Relaxed structures from a DFT study of these cases:
- Sc on Al's site in Al2Sc (Fd-3m)
- Sc on Al's site paired with interstitial Al in Al2Sc (Fd-3m)
- Al vacancy in Al2Sc (Fd-3m)
- Sc vacancy in Al2Sc (Fd-3m)
- Al on Sc's site in Al2Sc (Fd-3m)
- interstitial Sc in Al2Sc (Fd-3m)

They can include metastable forms and reference structures, such as a clean host or a free molecule. Learned potentials proposed many of the starting structures, and made any amorphous part.

A periodic cell (Al65Sc31), relaxed in r2SCAN:
96
Lattice="7.557 7.557 7.557 -7.557 7.557 7.557 -7.557 -7.557 7.557" pbc="T T T"
Sc 1.826 1.828 1.829
Al -0.963 0.961 2.855
Sc -3.76 0.009 3.759
Sc -0.012 3.759 3.76
Al -4.71 -4.71 4.709
Al -2.824 -2.824 4.708
Al -0.943 -0.943 4.719
Al 0.94 0.941 4.718
Al -4.735 2.848 4.734
Al 2.822 2.822 4.708
Al -2.85 4.733 4.734
Al 4.708 4.708 4.709
Sc -5.659 -1.876 5.658
Sc -1.901 1.898 5.682
Sc -5.729 5.728 5.728
Sc 1.874 5.657 5.658
Al -6.597 -4.704 6.595
Al -2.836 -0.944 6.606
Al -4.724 0.949 6.614
Al -6.617 2.837 6.615
Al 0.942 2.834 6.607
Al -0.952 4.721 6.614
Al -2.84 6.615 6.615
Al 4.701 6.594 6.596
Sc -3.799 -3.799 7.547
Sc 3.796 3.796 7.546
Sc -7.558 -0.001 7.557
Sc -0.001 -0.001 7.557
Sc -3.799 3.797 7.567
Al -7.555 7.552 7.558
Sc -0.001 7.556 7.557
Al -8.52 -4.703 8.519
Al -6.617 -2.839 8.498
Al -4.724 -0.952 8.5
Al -2.836 0.942 8.507
Al -0.944 2.834 8.507
Al -6.597 4.701 8.518
Al 0.949 4.721 8.5
Al -4.704 6.595 8.518
Al 2.837 6.614 8.498
Al -2.84 8.498 8.498
Al 4.701 8.517 8.519
Sc -1.9 -1.9 9.432
Sc 1.898 1.898 9.432
Sc 5.727 5.727 9.386
Sc -5.659 1.874 9.456
Sc -1.877 5.657 9.456
Sc 1.874 9.455 9.456
Al -4.735 -2.85 10.38
Al -6.615 -0.951 10.391
Al -8.501 0.949 10.391
Al -0.943 0.94 10.395
Al -2.824 2.822 10.406
Al -4.71 4.708 10.405
Al 2.848 4.733 10.38
Al -6.597 6.595 10.411
Al 0.949 6.613 10.392
Al -0.952 8.499 10.391
Al -2.85 10.379 10.38
Al 4.707 10.404 10.405
Sc -7.548 3.796 11.316
Sc -3.799 7.546 11.316
Sc -11.355 0.01 11.354
Sc -3.761 -0.011 11.354
Sc 0.009 3.758 11.354
Sc -0.011 11.354 11.355
Al -0.962 -0.963 12.259
Al -8.508 -0.944 12.279
Al -6.608 0.942 12.279
Al 0.961 0.96 12.259
Al -4.709 2.822 12.291
Al -2.824 4.707 12.291
Al -0.944 6.606 12.279
Al 0.942 8.506 12.279
Sc -9.433 1.898 13.214
Sc -5.659 5.657 13.238
Sc -1.901 9.431 13.214
Sc -1.829 1.827 13.286
Al -4.72 0.94 14.172
Al -12.26 0.961 14.152
Al -6.608 2.834 14.171
Al -8.501 4.721 14.164
Al -0.943 4.718 14.172
Al -2.836 6.606 14.17
Al -4.724 8.499 14.163
Al -0.963 12.258 14.152
Sc -3.761 3.758 15.124
Al -8.509 2.834 16.057
Al -6.615 4.721 16.064
Al -4.724 6.613 16.064
Al -2.836 8.506 16.057
Al -0.943 10.394 16.055
Sc -1.9 5.681 17.013
Al -2.824 10.405 17.937
Al -4.735 4.733 17.963
Al -6.617 6.615 17.952

A periodic cell (Al63Sc33), relaxed in r2SCAN:
96
Lattice="7.557 7.557 7.557 -7.557 7.557 7.557 -7.557 -7.557 7.557" pbc="T T T"
Sc 0.019 0.02 0.019
Sc -1.887 -1.886 1.903
Sc 1.869 1.87 1.869
Al -0.949 0.945 2.837
Al -2.833 2.838 2.837
Sc -3.779 0.002 3.781
Sc -0.016 3.776 3.775
Al -4.72 -4.719 4.723
Al -2.834 -2.834 4.722
Al -0.949 -0.948 4.721
Al 0.942 0.943 4.722
Al -4.723 2.834 4.722
Al 2.797 2.799 4.716
Al -2.834 4.723 4.722
Sc -1.894 1.887 5.666
Sc -5.654 5.671 5.67
Sc 1.849 5.688 5.687
Al -2.834 -0.945 6.61
Al -4.72 0.945 6.608
Al -6.594 2.822 6.63
Al 0.924 2.816 6.623
Al -0.946 4.724 6.611
Al -2.836 6.609 6.607
Al 4.728 6.648 6.647
Sc -3.782 -3.781 7.541
Sc -0.006 -0.006 7.554
Sc -3.775 3.779 7.558
Sc 3.757 3.758 7.595
Sc -0.003 7.551 7.55
Al -6.615 -2.834 8.499
Al -4.742 -0.933 8.481
Al -2.834 0.947 8.498
Al -8.484 2.822 8.52
Al -0.949 2.837 8.501
Al -6.611 4.723 8.502
Al 0.941 4.723 8.504
Al -4.72 6.608 8.501
Al 2.821 6.631 8.52
Al -2.835 8.5 8.499
Al 4.723 8.503 8.502
Sc -1.869 -1.869 9.406
Sc 1.894 1.895 9.447
Sc -1.891 5.664 9.443
Sc -5.662 1.892 9.451
Sc 1.891 9.452 9.451
Al -4.76 -2.84 10.354
Al -6.632 -0.932 10.372
Al -8.506 0.945 10.394
Al -0.927 0.964 10.378
Al -10.392 2.834 10.391
Al -2.835 2.835 10.39
Al -4.72 4.725 10.394
Al 2.834 4.723 10.391
Al -6.613 6.608 10.394
Al 0.944 6.609 10.393
Al -0.933 8.482 10.372
Al -2.84 10.355 10.354
Sc -11.332 0.002 11.335
Sc -3.8 0.039 11.314
Sc -7.555 3.779 11.338
Sc 0.002 3.783 11.335
Sc -3.782 7.542 11.332
Sc 0.038 11.315 11.314
Sc -2.835 -2.834 12.279
Al -8.503 -0.945 12.28
Al -0.91 -0.909 12.285
Al -6.616 0.948 12.279
Al 0.946 0.946 12.279
Al -4.723 2.835 12.279
Al -2.834 4.723 12.279
Al -0.946 6.611 12.28
Al 0.947 8.499 12.279
Sc -9.447 1.887 13.22
Sc -1.887 1.904 13.227
Sc -5.671 5.664 13.223
Sc 1.886 5.667 13.22
Sc -1.869 9.407 13.244
Al -12.277 0.945 14.164
Al -4.736 0.964 14.187
Al -6.613 2.837 14.165
Al 0.944 2.838 14.164
Al -8.503 4.724 14.167
Al -0.949 4.722 14.165
Al -2.834 6.611 14.168
Al -4.742 8.483 14.18
Al -0.91 12.286 14.204
Sc -3.779 3.783 15.115
Sc -0.007 7.555 15.107
Al -8.49 2.816 16.038
Al -0.95 2.838 16.058
Al -6.61 4.723 16.055
Al -4.72 6.609 16.058
Al -2.834 8.499 16.061
Sc -1.894 5.667 17
Al -4.723 4.723 17.947
Al -6.594 6.631 17.935

A periodic cell (Al64Sc33), relaxed in r2SCAN:
97
Lattice="7.557 7.557 7.557 -7.557 7.557 7.557 -7.557 -7.557 7.557" pbc="T T T"
Sc -1.9 -1.878 1.906
Al -0.973 0.941 2.827
Al -2.842 -2.828 4.708
Al -0.965 -0.941 4.719
Al 0.927 0.944 4.715
Al 2.78 2.832 4.74
Al -4.617 2.804 4.758
Sc -1.892 1.873 5.664
Al -2.841 -0.957 6.609
Al -4.73 0.911 6.596
Al 0.919 2.806 6.618
Al -0.934 4.709 6.593
Al -6.561 2.795 6.724
Sc -3.826 -3.787 7.495
Sc -7.57 -7.534 7.569
Sc -3.774 3.756 7.558
Al -6.63 -2.831 8.489
Al -4.745 -0.944 8.473
Al -2.837 0.926 8.492
Al -8.494 2.825 8.527
Al -0.954 2.828 8.49
Al -6.622 4.719 8.539
Al 0.942 4.716 8.49
Al -4.749 6.588 8.499
Al 2.811 6.629 8.5
Sc -5.781 -5.719 9.383
Sc 1.891 1.909 9.428
Sc -1.927 5.595 9.4
Sc -5.666 1.882 9.454
Al -1.091 8.169 10.192
Al -4.777 -2.805 10.377
Al -6.638 -0.928 10.352
Al -8.511 0.945 10.373
Al -0.937 0.982 10.37
Al -2.841 2.826 10.383
Al -4.731 4.714 10.401
Al 2.837 4.729 10.37
Al -6.633 6.601 10.403
Al 0.965 6.613 10.396
Sc -7.578 -3.784 11.319
Sc -3.79 0.017 11.301
Sc -7.561 3.78 11.35
Sc -0.004 3.804 11.325
Sc -3.827 7.507 11.316
Sc 3.75 7.57 11.32
Al 0.889 8.618 12.22
Al -10.346 -2.841 12.261
Al -8.491 -0.952 12.254
Al -0.955 -0.803 12.322
Al -6.615 0.944 12.262
Al 0.935 0.994 12.264
Al -4.72 2.824 12.274
Al 2.826 2.856 12.259
Al -2.842 4.719 12.274
Al -0.939 6.616 12.285
Sc -9.484 1.855 13.14
Sc -5.678 -1.885 13.217
Sc -1.9 1.918 13.224
Sc -5.671 5.67 13.218
Sc 1.885 5.673 13.215
Sc -1.837 9.438 13.196
Sc -13.043 -1.739 13.364
Al -10.384 -0.971 14.132
Al -12.306 0.954 14.133
Al 0.924 2.857 14.147
Al -2.841 6.62 14.145
Al -2.875 -0.948 14.154
Al -4.746 0.954 14.174
Al -6.592 2.851 14.158
Al -8.496 4.74 14.161
Al -0.965 4.731 14.161
Al -4.745 8.484 14.158
Al -0.955 12.333 14.299
Sc -7.564 -0.055 15.047
Sc -3.807 3.774 15.116
Sc -7.574 7.533 15.11
Sc -0.017 7.565 15.078
Sc -3.791 11.313 15.119
Al -8.648 2.647 15.715
Al -10.478 0.856 15.958
Al -2.863 0.942 16.044
Al -0.973 2.839 16.043
Al -4.73 6.607 16.014
Al -2.837 8.503 16.029
Al -6.668 4.675 16.163
Sc -9.393 5.65 16.983
Sc -1.892 5.676 16.976
Sc -5.771 1.952 17.054
Al -10.79 2.648 17.75
Al -2.836 2.828 17.93
Al -4.617 4.77 17.906
Al -6.561 6.736 17.898
Al -2.841 10.395 17.928
Al -8.401 3.026 18.13
Sc -3.774 7.569 18.859
Sc -6.951 4.375 19.477
Sc -10.234 4.614 19.717
